Relaxed surfaces of Mg6Rh (Cmcm)

Miller indices refer to the conventional cell with roughly a = 8.4 Å, b = 7.4 Å, c = 9.2 Å. A slab's termination, or an adsorbate's site, needn't be the most stable one. Unless it was free, the lattice is the bulk crystal's, which may come from another functional.

A (110) slab (24 Mg and 4 Rh atoms), relaxed in r2SCAN:
28
Lattice="5.6077 0 0 0 9.1084 0 0 0 25.7842" pbc="T T F"
Mg 0.453 6.831 7.594
Mg 3.083 5.311 8.215
Mg 3.083 8.351 8.215
Mg 0.265 0.299 8.994
Mg 0.265 4.256 8.994
Mg 2.51 2.277 9.6
Rh 4.626 6.831 9.765
Rh 5.051 2.277 10.471
Mg 1.711 6.831 10.645
Mg 3.839 4.632 11.062
Mg 3.839 9.031 11.062
Mg 0.965 0.764 11.949
Mg 0.965 3.79 11.949
Mg 5.148 6.831 12.779
Mg 3.958 2.277 13.006
Mg 2.533 5.318 13.835
Mg 2.533 8.344 13.835
Mg 5.267 0.078 14.722
Mg 5.267 4.477 14.722
Mg 1.787 2.277 15.139
Rh 4.055 6.831 15.313
Rh 4.48 2.277 16.019
Mg 0.988 6.831 16.184
Mg 3.233 4.853 16.791
Mg 3.233 8.81 16.791
Mg 0.415 0.757 17.569
Mg 0.415 3.797 17.569
Mg 3.045 2.277 18.19

A (110) slab (24 Mg and 4 Rh atoms), relaxed in r2SCAN:
28
Lattice="5.6077 0 0 0 9.1084 0 0 0 25.1493" pbc="T T F"
Mg 4.016 2.277 7.47
Mg 2.64 5.279 7.934
Mg 2.64 8.384 7.934
Mg 5.386 4.717 8.803
Mg 5.386 8.946 8.803
Mg 1.569 2.277 9.26
Rh 3.979 6.831 9.657
Rh 4.451 2.277 9.973
Mg 1.216 6.831 10.429
Mg 3.132 0.04 10.75
Mg 3.132 4.514 10.75
Mg 0.233 0.762 11.654
Mg 0.233 3.792 11.654
Mg 4.427 6.831 12.401
Mg 3.273 2.277 12.749
Mg 1.859 5.317 13.495
Mg 1.859 8.346 13.495
Mg 4.568 4.594 14.4
Mg 4.568 9.068 14.4
Mg 0.876 2.277 14.72
Rh 3.249 6.831 15.176
Rh 3.72 2.277 15.492
Mg 0.523 6.831 15.89
Mg 2.314 0.163 16.346
Mg 2.314 4.391 16.346
Mg 5.06 0.724 17.215
Mg 5.06 3.83 17.215
Mg 3.683 6.831 17.679

A (100) slab (36 Mg and 6 Rh atoms), relaxed in r2SCAN:
42
Lattice="7.4166 0 0 0 9.1084 0 0 0 25.848" pbc="T T F"
Mg 0 0 7.166
Mg 0 4.554 7.166
Mg 5.232 2.277 7.457
Mg 2.185 6.831 7.457
Mg 2.463 0.811 8.6
Mg 2.463 3.743 8.6
Mg 4.954 5.365 8.6
Mg 4.954 8.297 8.6
Rh 0.157 2.277 8.652
Rh 7.26 6.831 8.652
Mg 0 0 10.118
Mg 0 4.554 10.118
Mg 5.323 2.277 10.391
Mg 2.093 6.831 10.391
Mg 1.557 2.277 11.339
Mg 5.859 6.831 11.339
Mg 3.708 0 11.436
Mg 3.708 4.554 11.436
Mg 6.171 0.738 12.924
Rh 3.943 2.277 12.924
Mg 6.171 3.816 12.924
Mg 1.246 5.292 12.924
Rh 3.474 6.831 12.924
Mg 1.246 8.371 12.924
Mg 3.708 0 14.412
Mg 3.708 4.554 14.412
Mg 1.557 2.277 14.509
Mg 5.859 6.831 14.509
Mg 5.323 2.277 15.457
Mg 2.093 6.831 15.457
Mg 0 0 15.73
Mg 0 4.554 15.73
Mg 2.463 0.811 17.248
Rh 0.157 2.277 17.196
Mg 2.463 3.743 17.248
Mg 4.954 5.365 17.248
Rh 7.26 6.831 17.196
Mg 4.954 8.297 17.248
Mg 5.232 2.277 18.391
Mg 2.185 6.831 18.391
Mg 0 0 18.682
Mg 0 4.554 18.682

A (111) slab (36 Mg and 6 Rh atoms), relaxed in r2SCAN:
42
Lattice="5.6077 0 0 0.7032 10.6731 0 0 0 27.1931" pbc="T T F"
Mg 4.642 7.239 7.147
Mg 3.113 9.86 7.308
Mg 3.173 2.488 7.62
Mg 0.512 4.252 7.771
Mg 0.342 1.287 7.857
Rh 5.761 9.458 8
Mg 1.691 7.368 8.35
Mg 3.377 5.101 9.117
Mg 3.876 0.421 9.723
Rh 4.763 2.939 9.769
Mg 1.68 9.933 10.048
Mg 4.707 8.101 10.146
Mg 1.86 2.548 10.481
Mg 0.473 5.306 10.463
Mg 2.352 7.106 11.928
Mg 3.806 4.354 11.965
Mg 5.181 1.578 12.307
Mg 3.277 10.39 12.435
Rh 5.082 6.703 12.542
Mg 5.995 9.262 12.788
Mg 0.929 4.569 13.269
Mg 2.569 2.277 13.924
Mg 3.814 8.257 14.405
Rh 4.024 0.144 14.651
Mg 0.924 7.13 14.758
Mg 3.925 5.269 14.886
Mg 5.299 2.492 15.228
Mg 1.85 10.414 15.266
Mg 3.025 1.541 16.73
Mg 1.638 4.299 16.712
Mg 5.102 9.418 17.047
Mg 2.522 7.587 17.145
Rh 4.343 3.907 17.424
Mg 5.23 6.425 17.47
Mg 0.121 1.745 18.076
Mg 2.51 10.152 18.843
Rh 4.048 8.061 19.194
Mg 3.156 5.559 19.337
Mg 2.987 2.595 19.422
Mg 0.326 4.359 19.573
Mg 1.088 7.66 19.885
Mg 5.167 10.281 20.046

A (221) slab (48 Mg and 8 Rh atoms), relaxed in r2SCAN with the first 24 atoms held:
56
Lattice="5.6077 0 0 0.7032 19.0475 0 0 0 26.6154" pbc="T T F"
Mg 5.995 11.723 11.058
Mg 3.273 15.592 11.31
Rh 5.062 9.212 11.483
Mg 4.655 18.741 11.464
Mg 3.814 6.805 11.567
Mg 5.995 16.078 12.388
Mg 5.154 4.142 12.491
Rh 4.747 13.672 12.472
Mg 0.928 7.291 12.645
Mg 3.814 11.161 12.897
Mg 2.57 2.392 13.096
Mg 1.868 13.451 13.194
Mg 2.333 18.144 13.422
Mg 0.928 10.156 13.52
Mg 5.292 1.387 13.718
Mg 2.57 5.256 13.97
Mg 3.952 8.405 14.125
Rh 5.062 17.923 14.144
Mg 3.814 15.517 14.228
Mg 5.292 5.742 15.048
Rh 4.044 3.336 15.132
Mg 5.154 12.854 15.151
Mg 0.928 16.003 15.305
Mg 3.11 0.825 15.558
Mg 0.461 5.59 7.57
Mg 3.081 3.958 7.749
Mg 2.356 0.664 8.272
Mg 0.255 2.795 8.279
Mg 3.099 6.888 8.613
Mg 4.571 17.115 8.809
Rh 4.983 0.439 9.049
Rh 4.631 4.991 9.688
Mg 0.282 7.598 9.657
Mg 1.639 17.56 9.885
Mg 6.079 14.469 10.069
Mg 3.804 2.495 10.281
Mg 3.22 12.731 10.42
Mg 1.751 4.756 10.519
Mg 2.424 9.426 10.784
Mg 0.916 1.405 10.907
Mg 2.582 11.142 15.708
Mg 1.074 3.121 15.831
Mg 1.747 7.792 16.096
Mg 0.981 18.864 16.196
Mg 5.302 10.053 16.335
Mg 3.73 17.126 16.546
Mg 2.562 14.035 16.73
Rh 4.474 7.557 16.927
Mg 3.216 4.95 16.959
Rh 4.122 12.108 17.567
Mg 5.238 14.48 17.806
Mg 0.399 5.659 18.002
Mg 3.243 9.753 18.337
Mg 1.142 11.883 18.343
Mg 0.417 8.589 18.866
Mg 3.037 6.958 19.045
